Relaxed point defects in CdZnS2 (P-4m2)

Each is one defect in a periodic cell, named by the atoms that it adds and removes. Nearby atoms may have rearranged, and its site needn't be the most stable one. Unless it was free, the lattice is the bulk crystal's, which may come from another functional.

One Zn vacancy (Cd24S48Zn23, charge -2), relaxed in r2SCAN:
95
Lattice="0 7.9107 11.41 7.9107 -11.866 0 7.9107 11.866 0" pbc="T T T"
Cd 7.9 -3.971 0.008
Cd 11.872 -3.971 0.01
Cd 3.946 -3.939 0.001
Cd 7.915 7.925 0.004
Cd 7.911 -11.786 0.079
Cd 7.908 -7.996 0.077
Cd 3.953 0.082 0.077
Cd 3.962 3.869 0.073
S 7.914 -9.891 1.639
S 7.908 -5.924 1.582
S 3.954 -1.989 1.584
S 7.912 -1.967 1.569
S 11.861 -1.967 1.57
S 3.942 1.977 1.639
S 7.934 1.98 1.566
S 11.831 1.98 1.563
S 3.946 5.937 1.585
S 7.899 5.923 1.569
S 11.854 5.924 1.564
S 7.91 9.876 1.587
Zn 5.933 -5.94 2.845
Zn 5.899 1.974 2.783
Zn 9.883 1.972 2.847
Zn 13.866 1.976 2.778
Zn 9.876 5.913 2.845
Zn 9.883 -5.955 2.926
Zn 5.927 -1.97 2.858
Zn 9.886 -1.96 2.856
Zn 5.91 5.921 2.859
Zn 5.936 9.896 2.859
Zn 9.889 9.911 2.929
S 5.934 -3.958 4.139
S 9.886 -3.91 4.142
S 1.978 -0.002 4.074
S 5.941 -0.001 4.13
S 9.888 0.009 4.144
S 13.836 0.002 4.127
S 5.93 3.95 4.127
S 9.884 3.942 4.134
S 1.976 3.956 4.065
S 13.834 3.955 4.12
S 5.926 7.909 4.142
S 9.886 7.861 4.14
Cd 3.874 -0.002 5.633
Cd 0.081 3.964 5.625
Cd 3.863 3.964 5.633
Cd 7.993 11.867 5.632
Cd 7.915 -3.965 5.721
Cd 7.892 -0.008 5.711
Cd 11.886 -0.008 5.71
Cd 7.887 3.95 5.699
Cd 11.881 3.95 5.697
Cd 3.945 7.901 5.724
Cd 7.912 7.922 5.715
Cd 11.863 7.92 5.715
S 3.955 1.981 7.249
S 7.904 13.849 7.248
S 7.898 -5.947 7.284
S 7.915 -1.98 7.3
S 7.914 1.979 7.293
S 11.858 1.979 7.291
S 3.951 5.92 7.291
S 7.906 5.929 7.288
S 11.862 5.928 7.288
S 3.945 9.888 7.3
S 7.896 9.899 7.283
S 11.878 9.898 7.284
Zn 5.906 1.972 8.536
Zn 9.887 9.889 8.532
Zn 5.953 13.836 8.537
Zn 9.885 13.839 8.512
Zn 5.931 -1.972 8.573
Zn 9.885 -1.974 8.604
Zn 9.887 1.963 8.583
Zn 5.919 5.932 8.562
Zn 9.885 5.927 8.562
Zn 13.848 5.931 8.563
Zn 1.964 5.951 8.566
Zn 5.931 9.892 8.57
S 5.949 0.013 9.831
S 1.973 3.944 9.819
S 5.93 3.948 9.826
S 13.842 3.948 9.826
S 9.886 3.96 9.84
S 5.915 7.902 9.835
S 9.887 7.911 9.829
S 13.858 7.903 9.835
S 5.918 11.877 9.83
S 9.887 11.868 9.819
S 9.887 0.007 9.866
S 1.975 7.904 9.862
Cd 7.893 7.922 11.398
Cd 11.88 7.92 11.398
Cd 7.901 11.859 11.391
Cd 11.877 11.859 11.39
